Relaxed structures: AlN/In0.0625Al0.9375N on GaN(0001)

Each layer is strained to the substrate's lattice, and an alloy is one quasirandom cell.

A superlattice of the two layers (Al46In2N48), relaxed in r2SCAN:
96
Lattice="6.364 0 0 -3.182 5.5114 0 0 0 29.5949" pbc="T T T"
N 3.182 3.674 0.624
N 1.606 0.91 0.658
N 4.758 0.91 0.658
N 0 3.692 0.658
Al 0 1.837 1.166
Al 3.182 1.84 1.202
Al -1.594 4.591 1.202
Al 1.594 4.591 1.202
N 0 1.837 3.074
N 3.182 1.841 3.095
N -1.595 4.591 3.095
N 1.595 4.591 3.095
Al 1.588 0.92 3.631
Al 4.776 0.92 3.631
Al 0 3.671 3.631
Al 3.182 3.674 3.645
N 1.59 0.919 5.53
N 4.774 0.919 5.53
N 0 3.673 5.53
N 3.182 3.674 5.54
Al 0 1.837 6.079
Al 3.182 1.835 6.077
Al -1.589 4.594 6.077
Al 1.589 4.594 6.077
N 0 1.837 7.976
N 3.182 1.835 7.975
N -1.589 4.594 7.975
N 1.589 4.594 7.975
Al 1.59 0.919 8.524
Al 4.774 0.919 8.524
Al 0 3.673 8.524
Al 3.182 3.674 8.512
N 1.589 0.92 10.424
N 4.775 0.92 10.424
N 0 3.672 10.424
N 3.182 3.674 10.404
Al 0 1.837 10.981
Al 3.182 1.844 10.958
Al -1.597 4.589 10.958
Al 1.597 4.589 10.958
N 0 1.837 12.894
N 3.182 1.849 12.851
N -1.601 4.587 12.851
N 1.601 4.587 12.851
Al 1.613 0.906 13.399
Al 4.751 0.906 13.399
Al 0 3.699 13.399
Al 3.182 3.674 13.429
N 1.721 0.844 15.283
N 4.643 0.844 15.283
N 0 3.824 15.283
N 3.182 3.674 15.36
In 0 1.837 15.914
Al 3.182 1.824 15.91
Al -1.58 4.599 15.91
Al 1.58 4.599 15.91
N 3.182 1.832 17.835
N -1.586 4.596 17.835
N 1.586 4.596 17.835
N 0 1.837 18.048
Al 1.608 0.909 18.448
Al 4.756 0.909 18.448
Al 0 3.694 18.448
Al 3.182 3.674 18.386
N 1.604 0.911 20.342
N 4.76 0.911 20.342
N 0 3.689 20.342
N 3.182 3.674 20.292
Al 0 1.837 20.864
Al 3.182 1.847 20.877
Al -1.599 4.588 20.877
Al 1.599 4.588 20.877
N 0 1.837 22.79
N 3.182 1.853 22.764
N -1.604 4.585 22.764
N 1.604 4.585 22.764
Al 1.61 0.907 23.306
Al 4.754 0.907 23.306
Al 0 3.697 23.306
Al 3.182 3.674 23.347
N 1.72 0.844 25.191
N 4.644 0.844 25.191
N 0 3.823 25.191
N 3.182 3.674 25.272
In 0 1.837 25.827
Al 3.182 1.824 25.82
Al -1.58 4.599 25.82
Al 1.58 4.599 25.82
N 3.182 1.833 27.746
N -1.587 4.595 27.746
N 1.587 4.595 27.746
N 0 1.837 27.962
Al 3.182 3.674 28.303
Al 1.609 0.908 28.361
Al 4.755 0.908 28.361
Al 0 3.695 28.361

A superlattice of the two layers (Al47InN48), relaxed in r2SCAN:
96
Lattice="6.364 0 0 -3.182 5.5114 0 0 0 29.5949" pbc="T T T"
N 0 1.837 0.62
N 3.182 1.841 0.638
N -1.595 4.591 0.638
N 1.595 4.591 0.638
Al 1.588 0.92 1.182
Al 4.776 0.92 1.182
Al 0 3.671 1.182
Al 3.182 3.674 1.194
N 1.59 0.919 3.087
N 4.774 0.919 3.087
N 0 3.673 3.087
N 3.182 3.674 3.093
Al 0 1.837 3.64
Al 3.182 1.836 3.638
Al -1.59 4.593 3.638
Al 1.59 4.593 3.638
N 0 1.837 5.544
N 3.182 1.836 5.542
N -1.59 4.593 5.542
N 1.59 4.593 5.542
Al 1.591 0.918 6.094
Al 4.773 0.918 6.094
Al 0 3.675 6.094
Al 3.182 3.674 6.092
N 1.591 0.919 7.997
N 4.773 0.919 7.997
N 0 3.674 7.997
N 3.182 3.674 7.996
Al 0 1.837 8.547
Al 3.182 1.837 8.547
Al -1.591 4.593 8.547
Al 1.591 4.593 8.547
N 0 1.837 10.451
N 3.182 1.837 10.451
N -1.591 4.593 10.451
N 1.591 4.593 10.451
Al 1.591 0.919 11.001
Al 4.773 0.919 11.001
Al 0 3.674 11.001
Al 3.182 3.674 11.003
N 1.591 0.919 12.905
N 4.773 0.919 12.905
N 0 3.674 12.905
N 3.182 3.674 12.906
Al 0 1.837 13.455
Al 3.182 1.836 13.456
Al -1.59 4.593 13.456
Al 1.59 4.593 13.456
N 0 1.837 15.359
N 3.182 1.835 15.359
N -1.59 4.594 15.359
N 1.59 4.594 15.359
Al 1.59 0.919 15.912
Al 4.774 0.919 15.912
Al 0 3.673 15.912
Al 3.182 3.674 15.903
N 1.589 0.92 17.818
N 4.775 0.92 17.818
N 0 3.672 17.818
N 3.182 3.674 17.799
Al 0 1.837 18.379
Al 3.182 1.844 18.358
Al -1.597 4.59 18.358
Al 1.597 4.59 18.358
N 0 1.837 20.299
N 3.182 1.848 20.257
N -1.6 4.587 20.257
N 1.6 4.587 20.257
Al 1.613 0.906 20.81
Al 4.752 0.906 20.81
Al 0 3.699 20.81
Al 3.182 3.674 20.839
N 1.719 0.844 22.701
N 4.645 0.845 22.701
N 0 3.822 22.701
N 3.182 3.674 22.774
In 0 1.837 23.345
Al 3.182 1.825 23.332
Al -1.58 4.599 23.332
Al 1.58 4.599 23.332
N 3.182 1.833 25.265
N -1.587 4.595 25.265
N 1.587 4.595 25.265
N 0 1.837 25.484
Al 3.182 3.674 25.829
Al 1.609 0.908 25.884
Al 4.755 0.908 25.884
Al 0 3.695 25.884
N 3.182 3.674 27.749
N 1.606 0.91 27.783
N 4.758 0.91 27.783
N 0 3.692 27.783
Al 0 1.837 28.297
Al 3.182 1.84 28.333
Al -1.593 4.591 28.333
Al 1.593 4.591 28.333
